Relaxed structures: Fm-3m Cu(111) on R-3m Ba3As2O8(0001)

16 cells of Cu(111) on 3 of Ba3As2O8(0001), with [1-10] along [10-10]; the film is strained by −1.3% and −1.3% in the plane and +0.9% along its normal. The learned potential PET-MAD placed the film on the substrate, for up to three pairs of terminations. DFT then relaxed up to 6 Å on each side of the interface, with the rest of the substrate held and the rest of the film rigid, and the same atoms of each slab alone.

The interface (As18Ba27Cu96O72), relaxed in r2SCAN+rVV10:
213
Lattice="0 9.9625 0 -8.6278 -4.9813 0 0 0 46.08" pbc="T T F"
Ba -5.747 -0.002 6.867
Ba -8.623 4.979 6.867
Ba -2.872 4.979 6.867
O -7.117 -2.513 7.305
O -2.89 0.076 7.295
O -7.248 2.444 7.302
O -1.496 2.444 7.302
O -4.241 2.469 7.305
O -5.766 5.057 7.295
O -0.015 5.057 7.295
O -4.372 7.425 7.302
O -1.365 7.45 7.305
As -2.875 1.66 7.895
As -5.751 6.641 7.895
As 0.001 6.641 7.895
O -5.752 -0.003 9.324
O -2.876 4.978 9.324
O 0 9.959 9.324
Ba -8.626 -1.656 9.382
Ba -2.874 -1.656 9.382
Ba -5.75 3.325 9.382
O -2.876 1.651 9.591
O -5.752 6.632 9.591
O 0 6.632 9.591
As -5.752 0 11.016
As 0 0 11.016
As -2.876 4.981 11.016
O -7.14 -0.802 11.573
O -4.364 -0.801 11.573
O -1.388 -0.801 11.573
O -5.752 1.603 11.573
O 0 1.603 11.573
O -7.24 4.18 11.573
O -4.264 4.18 11.573
O -1.488 4.18 11.573
O -2.876 6.584 11.573
Ba -5.752 -3.321 12.141
Ba -2.876 1.66 12.141
Ba 0 6.642 12.141
Ba -2.876 -1.66 13.787
Ba -5.752 3.321 13.787
Ba 0 3.321 13.787
O -7.24 -4.18 14.356
O -5.752 -1.603 14.356
O -7.14 0.801 14.356
O -4.364 0.802 14.356
O -1.388 0.801 14.356
O -2.876 3.378 14.356
O -4.264 5.783 14.356
O -1.488 5.783 14.356
O 0 8.36 14.356
As -5.752 0 14.935
As 0 0 14.935
As -2.876 4.981 14.935
O -2.876 -1.66 16.366
O -5.752 3.321 16.366
O 0 3.321 16.366
Ba -5.752 -3.321 16.498
Ba -2.876 1.66 16.498
Ba 0 6.642 16.498
O -5.752 0 16.63
O 0 0 16.63
O -2.876 4.981 16.63
As -2.876 -1.66 18.061
As -5.752 3.321 18.061
As 0 3.321 18.061
O -7.24 -2.462 18.64
O -4.264 -2.462 18.64
O -2.876 -0.057 18.64
O -7.14 2.519 18.64
O -4.364 2.519 18.64
O -1.388 2.519 18.64
O -5.752 4.924 18.64
O 0 4.924 18.64
O -1.488 7.501 18.64
Ba -5.752 0 19.209
Ba 0 0 19.209
Ba -2.876 4.981 19.209
Ba -5.752 -3.321 20.855
Ba -2.876 1.66 20.855
Ba 0 6.642 20.855
O -5.768 1.724 21.348
O -8.614 -3.261 21.36
O -7.232 -0.868 21.378
O -4.281 -0.873 21.438
O -1.497 -0.846 21.372
O -7.135 4.148 21.438
O -4.376 4.129 21.407
O -2.887 6.711 21.384
O -1.387 4.122 21.459
As -8.612 -1.671 21.943
As -2.868 -1.654 21.949
As -5.755 3.308 21.947
O -2.849 1.655 23.39
O -0.022 6.564 23.391
O -8.495 -1.765 23.621
Ba -5.801 0.05 23.598
Ba -0.046 0.058 23.6
O -5.742 3.2 23.627
Ba -2.936 5.05 23.597
O -2.796 8.301 23.631
O -5.364 6.382 23.713
As -2.906 1.712 25.081
As -0.057 6.646 25.082
As -5.734 6.637 25.351
O -2.938 3.308 25.632
O -0.031 8.251 25.619
O -7.184 -4.088 25.744
O -5.787 -1.681 25.705
O -7.32 0.873 25.696
O -4.278 0.902 25.655
O -1.532 0.937 25.698
O -1.448 5.891 25.674
Ba -2.843 -1.529 26.091
Ba -5.841 3.244 26.086
Ba -0.051 3.361 26.085
O -4.5 5.939 26.356
Cu -4.491 5.945 28.428
Cu -6.639 -2.769 29.011
Cu -6.638 -0.275 29.017
Cu -4.475 0.96 28.999
Cu -0.167 0.964 29.019
Cu -2.322 2.212 29.02
Cu -6.634 4.704 29.049
Cu -2.324 4.703 28.992
Cu -0.163 5.945 29.018
Cu -0.167 8.431 29.002
Cu -4.492 -1.537 29.057
Cu -2.32 -0.281 29.096
Cu -6.637 2.208 29.099
Cu -4.477 3.462 29.073
Cu -0.166 3.457 29.147
Cu -2.327 7.173 29.08
Cu -3.765 4.735 31.013
Cu -5.883 5.951 31.01
Cu -3.772 7.175 31.041
Cu -8.06 -2.789 31.1
Cu -5.926 -1.527 31.076
Cu -8.064 -0.268 31.106
Cu -3.766 -0.283 31.09
Cu -5.908 0.958 31.089
Cu -1.596 0.972 31.091
Cu -8.081 2.21 31.091
Cu -3.76 2.204 31.077
Cu -5.914 3.461 31.103
Cu -1.623 3.459 31.097
Cu -8.072 4.696 31.071
Cu -1.596 5.933 31.079
Cu -1.597 8.431 31.096
Cu -7.363 -4.061 33.133
Cu -5.217 -2.814 33.125
Cu -7.372 -1.566 33.149
Cu -3.063 -1.57 33.135
Cu -5.217 -0.323 33.146
Cu -0.901 -0.318 33.146
Cu -3.06 0.926 33.146
Cu -5.215 2.172 33.147
Cu -0.902 2.173 33.149
Cu -7.374 3.418 33.146
Cu -3.069 3.423 33.134
Cu -5.212 4.67 33.128
Cu -3.062 5.907 33.126
Cu -0.905 7.15 33.148
Cu -7.371 0.93 33.154
Cu -0.904 4.662 33.151
Cu -6.67 -2.837 35.206
Cu -4.513 -1.592 35.206
Cu -6.67 -0.346 35.206
Cu -2.356 -0.346 35.206
Cu -4.513 0.899 35.206
Cu -0.199 0.899 35.206
Cu -6.67 2.144 35.206
Cu -2.356 2.144 35.206
Cu -4.513 3.39 35.206
Cu -0.199 3.39 35.206
Cu -6.67 4.635 35.206
Cu -2.356 4.635 35.206
Cu -4.513 5.88 35.206
Cu -0.199 5.88 35.206
Cu -2.356 7.125 35.206
Cu -0.199 8.371 35.206
Cu -8.113 -2.843 37.255
Cu -5.957 -1.598 37.255
Cu -8.113 -0.352 37.255
Cu -3.8 -0.353 37.255
Cu -5.957 0.893 37.255
Cu -1.643 0.893 37.255
Cu -8.113 2.138 37.255
Cu -3.8 2.138 37.255
Cu -5.957 3.383 37.255
Cu -1.643 3.383 37.255
Cu -8.113 4.629 37.255
Cu -3.8 4.629 37.255
Cu -5.957 5.874 37.255
Cu -1.643 5.874 37.255
Cu -3.8 7.119 37.255
Cu -1.643 8.365 37.255
Cu -7.394 -4.087 39.304
Cu -5.237 -2.841 39.304
Cu -7.394 -1.596 39.304
Cu -3.08 -1.596 39.304
Cu -5.237 -0.351 39.304
Cu -0.923 -0.351 39.304
Cu -7.394 0.895 39.304
Cu -3.08 0.895 39.304
Cu -5.237 2.14 39.304
Cu -0.923 2.14 39.304
Cu -7.394 3.385 39.304
Cu -3.08 3.385 39.304
Cu -5.237 4.63 39.304
Cu -0.923 4.63 39.304
Cu -3.08 5.876 39.304
Cu -0.923 7.121 39.304

The strained slab of Fm-3m Cu(111) alone (Cu96), relaxed in r2SCAN+rVV10:
96
Lattice="0 9.9625 0 -8.6278 -4.9813 0 0 0 24" pbc="T T F"
Cu -6.619 -2.76 6.849
Cu -4.462 -1.515 6.849
Cu -6.619 -0.27 6.85
Cu -2.305 -0.27 6.85
Cu -4.462 0.975 6.85
Cu -0.148 0.976 6.849
Cu -6.619 2.221 6.85
Cu -2.305 2.221 6.85
Cu -4.462 3.466 6.849
Cu -6.619 4.711 6.849
Cu -2.305 4.711 6.849
Cu -4.462 5.957 6.848
Cu -0.148 5.957 6.85
Cu -2.305 7.202 6.85
Cu -0.148 8.447 6.85
Cu -0.148 3.466 6.85
Cu -8.056 -2.758 8.9
Cu -5.9 -1.512 8.9
Cu -8.057 -0.267 8.9
Cu -3.743 -0.268 8.9
Cu -5.9 0.978 8.9
Cu -1.586 0.978 8.9
Cu -8.057 2.223 8.9
Cu -3.743 2.223 8.9
Cu -5.9 3.469 8.901
Cu -1.586 3.468 8.9
Cu -8.056 4.714 8.9
Cu -3.743 4.714 8.899
Cu -5.899 5.959 8.899
Cu -1.585 5.959 8.9
Cu -3.743 7.204 8.899
Cu -1.586 8.45 8.9
Cu -7.35 -4.022 10.963
Cu -5.193 -2.776 10.963
Cu -7.35 -1.531 10.964
Cu -3.036 -1.531 10.964
Cu -5.193 -0.286 10.964
Cu -0.879 -0.286 10.964
Cu -7.35 0.96 10.964
Cu -3.036 0.96 10.964
Cu -5.193 2.205 10.964
Cu -0.879 2.205 10.964
Cu -7.35 3.45 10.964
Cu -3.037 3.45 10.964
Cu -5.193 4.696 10.964
Cu -0.879 4.696 10.964
Cu -3.036 5.941 10.963
Cu -0.879 7.186 10.964
Cu -6.638 -2.787 13.025
Cu -4.481 -1.541 13.025
Cu -6.638 -0.296 13.025
Cu -2.324 -0.296 13.025
Cu -4.481 0.949 13.025
Cu -0.167 0.949 13.025
Cu -6.638 2.195 13.025
Cu -2.324 2.195 13.025
Cu -4.481 3.44 13.025
Cu -0.167 3.44 13.025
Cu -6.638 4.685 13.025
Cu -2.324 4.685 13.025
Cu -4.481 5.931 13.025
Cu -0.167 5.931 13.025
Cu -2.324 7.176 13.025
Cu -0.167 8.421 13.025
Cu -8.081 -2.793 15.075
Cu -5.925 -1.547 15.075
Cu -8.081 -0.302 15.075
Cu -3.768 -0.302 15.075
Cu -5.925 0.943 15.075
Cu -1.611 0.943 15.075
Cu -8.081 2.189 15.075
Cu -3.768 2.188 15.075
Cu -5.925 3.434 15.075
Cu -1.611 3.434 15.075
Cu -8.081 4.679 15.075
Cu -3.768 4.679 15.075
Cu -5.925 5.925 15.075
Cu -1.611 5.924 15.075
Cu -3.768 7.17 15.075
Cu -1.611 8.415 15.075
Cu -7.362 -4.036 17.123
Cu -5.205 -2.791 17.123
Cu -7.362 -1.546 17.123
Cu -3.048 -1.546 17.123
Cu -5.205 -0.3 17.123
Cu -0.891 -0.3 17.123
Cu -7.362 0.945 17.123
Cu -3.048 0.945 17.123
Cu -5.205 2.19 17.123
Cu -0.891 2.19 17.123
Cu -7.362 3.436 17.123
Cu -3.048 3.436 17.123
Cu -5.205 4.681 17.123
Cu -0.891 4.681 17.123
Cu -3.048 5.926 17.123
Cu -0.891 7.172 17.123
